Relaxed structures from a DFT study of a Si dangling bond (backed by three C) near the interface of SiO2 on the polar faces of 4H-SiC

They can include metastable forms and reference structures, such as a clean host or a free molecule. Learned potentials proposed many of the starting structures, and made any amorphous part.

A reaction's end (C91ClH9O63Si120), relaxed in HSE06:
284
Lattice="11.0972 0 0 -0.4268 11.089 0 -0.8096 0.6209 25.9901" pbc="T T T"
C 4.056 4.633 0.515
C 3.163 7.624 0.638
C 7.959 1.047 0.738
C 4.931 1.632 0.654
C 0.963 5.3 0.728
C 6.15 6.863 0.711
C 8.269 9.03 0.71
C 10.846 0.113 0.775
C 1.882 2.38 0.767
C 10.009 3.051 0.799
C 7.026 3.89 0.786
C 9.178 6.067 0.811
C 0.177 8.289 0.812
C 5.3 9.816 0.787
C 2.313 10.561 0.766
Si 3.623 2.896 1.239
Si 2.745 5.851 1.177
Si 5.731 5.129 1.301
Si 4.87 8.086 1.339
Si 1.889 8.818 1.35
Si 7.028 10.327 1.275
Si 1.454 0.661 1.387
Si 6.591 2.175 1.358
Si 0.601 3.578 1.392
Si 8.731 4.319 1.396
Si -0.232 6.584 1.441
Si 7.848 7.321 1.355
Si 9.976 9.499 1.384
Si 4.029 11.043 1.367
Si 9.628 1.364 1.505
C 2.741 5.84 3.127
C 6.586 2.149 3.241
C 3.612 2.896 3.165
C 5.719 5.11 3.199
C 7.867 7.317 3.236
C 4.868 8.071 3.22
C 1.896 8.804 3.236
C 7.025 10.311 3.192
C 4.026 11.034 3.244
C 1.461 0.666 3.265
C 9.594 1.386 3.337
C 0.611 3.607 3.267
C 8.727 4.355 3.267
C -0.23 6.569 3.293
C 9.991 9.52 3.263
Si 5.3 3.385 3.843
Si 2.333 4.123 3.822
Si 4.438 6.339 3.823
Si 6.582 8.57 3.834
Si 6.162 0.426 3.861
Si 3.176 1.177 3.858
Si 0.202 1.893 3.923
Si 8.289 2.631 3.89
Si 10.436 4.841 3.892
Si 7.428 5.593 3.854
Si 1.488 7.07 3.851
Si 9.572 7.802 3.888
Si 3.597 9.306 3.865
Si 0.61 10.024 3.881
Si 8.716 10.748 3.899
C 5.301 3.377 5.741
C 2.333 4.122 5.732
C 7.43 5.592 5.743
C 4.441 6.34 5.724
C 1.482 7.071 5.745
C 6.577 8.563 5.73
C 6.157 0.413 5.751
C 3.173 1.17 5.759
C 0.19 1.894 5.794
C 8.285 2.628 5.768
C 10.432 4.846 5.768
C 9.573 7.804 5.767
C 3.595 9.302 5.757
C 0.61 10.027 5.773
C 8.711 10.751 5.777
Si 1.471 0.665 6.402
Si 9.567 1.392 6.381
Si 6.573 2.133 6.372
Si 3.601 2.889 6.384
Si 0.629 3.625 6.377
Si 8.715 4.357 6.366
Si 5.716 5.107 6.354
Si 2.75 5.841 6.378
Si -0.228 6.575 6.366
Si 7.851 7.325 6.354
Si 4.871 8.064 6.364
Si 1.896 8.796 6.385
Si 9.998 9.529 6.394
Si 7.002 10.274 6.391
Si 4.024 11.023 6.387
C 8.717 4.352 8.241
C 5.709 5.107 8.235
C -0.227 6.58 8.24
C 7.844 7.331 8.226
C 1.466 0.667 8.291
C 9.564 1.388 8.251
C 6.566 2.121 8.252
C 3.599 2.882 8.283
C 0.632 3.625 8.253
C 2.744 5.839 8.274
C 4.869 8.062 8.257
C 1.892 8.795 8.274
C 9.996 9.534 8.275
C 6.998 10.277 8.279
C 4.019 11.018 8.283
Si 10.028 3.103 8.843
Si 6.976 3.853 8.824
Si 9.143 6.112 8.809
Si 7.861 0.915 8.906
Si 4.868 1.647 8.935
Si 1.896 2.399 8.922
Si 4.016 4.606 8.913
Si 1.038 5.343 8.904
Si 6.145 6.828 8.874
Si 3.171 7.563 8.91
Si 0.182 8.3 8.892
Si 8.281 9.044 8.893
Si 5.292 9.78 8.915
Si 2.317 10.519 8.914
Si -0.678 11.264 8.903
C 10.04 3.091 10.703
C 6.964 3.841 10.671
C 9.134 6.117 10.652
C 7.866 0.917 10.811
C 1.892 2.407 10.827
C 4.014 4.607 10.821
C 1.032 5.34 10.812
C 6.14 6.824 10.763
C 3.17 7.563 10.815
C 0.174 8.294 10.78
C 8.277 9.042 10.784
C 5.291 9.777 10.817
C 2.311 10.518 10.806
C -0.683 11.272 10.793
C 4.863 1.643 10.861
Si 8.713 4.349 11.076
Si 1.455 0.673 11.405
Si 9.573 1.424 11.447
Si 6.593 2.155 11.435
Si 5.752 5.087 11.371
Si -0.29 6.558 11.365
Si 7.851 7.295 11.364
Si 1.876 8.793 11.415
Si 9.994 9.541 11.387
Si 7.002 10.277 11.426
Si 3.586 2.896 11.496
Si 0.589 3.62 11.459
Si 2.739 5.843 11.452
Si 4.88 8.05 11.452
Si 4.008 10.99 11.48
C 8.721 4.333 12.798
C 5.798 5.07 13.242
C 7.853 7.265 13.249
C 1.461 0.675 13.26
C -0.331 6.532 13.251
C 1.852 8.782 13.302
C 9.993 9.557 13.258
C 6.999 10.276 13.309
C 9.571 1.452 13.423
C 6.614 2.162 13.355
C 0.554 3.63 13.421
C 2.749 5.864 13.378
C 4.893 8.036 13.387
C 4.006 10.965 13.407
C 3.575 2.915 13.454
Si 10.171 4.793 13.831
Si 7.615 5.432 13.769
Si 9.534 7.816 13.814
Si 8.34 2.879 13.86
Si 5.352 3.397 13.932
Si 4.544 6.279 13.923
Si 1.36 7.064 13.851
Si 6.623 8.527 13.94
Si 0.593 10.047 13.883
Si 8.704 10.777 13.917
Si 6.158 0.424 13.967
Si 3.151 1.14 13.955
Si 0.213 1.873 13.995
Si 3.542 9.19 14.037
Si 2.246 4.186 14.059
C 8.698 4.412 15.113
O 9.343 7.934 15.424
O 5.601 3.583 15.55
O 4.812 6.086 15.54
O 0.65 10.235 15.52
O 8.682 10.529 15.547
O 6.076 0.454 15.589
O 2.954 1.027 15.584
O 6.879 8.611 15.579
O 3.344 8.866 15.642
O 0.431 1.667 15.655
O 2.083 4.467 15.68
Cl 0.782 7.193 15.82
Si 8.38 9.029 16.111
Si 1.532 0.549 16.217
H 8.681 4.456 16.198
Si 5.24 4.838 16.5
Si 6.267 0.788 17.147
H 10.417 1.775 17.089
Si 2.533 5.064 17.134
Si 3.182 8.219 17.143
O 7.48 1.839 17.299
O 2.838 6.64 17.317
O 3.968 4.361 17.374
O 6.302 5.257 17.636
O 8.733 8.953 17.661
O 4.927 1.465 17.77
O 4.655 8.336 17.756
O 1.259 11.473 17.81
O 10.037 1.552 17.948
O 6.197 10.484 17.904
O 2.145 9.07 18.06
O 1.586 4.539 18.331
Si 8.632 2.178 18.38
O 8.753 3.796 18.511
O 8.96 6.487 18.687
Si 5.671 9.15 18.665
H 0.36 7.09 18.814
Si 8.423 7.999 18.923
Si 1.535 10.3 18.924
O 6.823 8.103 19.086
Si 4.59 2.226 19.167
Si 5.901 5.042 19.234
O 3.025 2.581 19.341
O 5.519 3.493 19.447
Si 8.716 5.09 19.481
H 0.694 7.055 19.475
Si 1.917 3.692 19.68
H 4.841 5.945 19.671
O 0.13 10.028 19.662
O 8.186 1.477 19.77
O 4.945 9.601 20.015
O 7.239 5.253 20.121
O 2.568 10.655 20.14
O 0.544 3.011 20.2
O 9.115 8.599 20.234
O 5.006 1.181 20.317
O 9.801 4.865 20.649
Si 4.1 10.784 20.683
Si -0.962 9.702 20.804
O 2.447 4.656 20.901
Si 8.689 1.167 21.267
Si -0.505 3.605 21.293
O 9.274 10.986 21.284
O 9.549 2.466 21.73
O 1.064 6.697 21.787
O -0.22 9.022 22.076
O 7.371 0.928 22.202
Si 1.659 5.244 22.194
O 4.526 10.689 22.243
O 0.416 4.218 22.498
Si 0.196 7.64 22.774
Si 5.642 11.54 23.069
O 9.969 6.799 23.222
O 2.53 5.5 23.532
O 5.242 1.587 23.839
O 8.829 4.463 24.124
O 1.137 7.921 24.065
O 4.117 3.703 24.242
O 9.751 2.033 24.335
O 5.075 5.996 24.328
O 3.928 8.183 24.286
O 6.667 8.256 24.3
O 2.376 10.115 24.349
O 6.177 10.669 24.308
O 0 11.261 24.347
O 2.638 1.578 24.375
O 8.716 10.373 24.357
Si 9.586 5.88 24.488
Si 3.681 5.175 24.624
Si 4.087 2.204 24.757
Si 5.312 7.519 24.835
Si 2.435 8.563 24.781
Si 7.315 9.678 24.848
Si 1.499 11.325 24.915
Si 9.63 11.631 24.903
Si 8.793 3.124 25.065
O -0.106 5.668 25.308
O 7.443 2.148 25.355
O 8.546 6.764 25.369
H 0.99 3.009 25.663
H 6.247 4.499 25.683
H -0.653 8.865 25.708
H 4.459 10.447 25.685
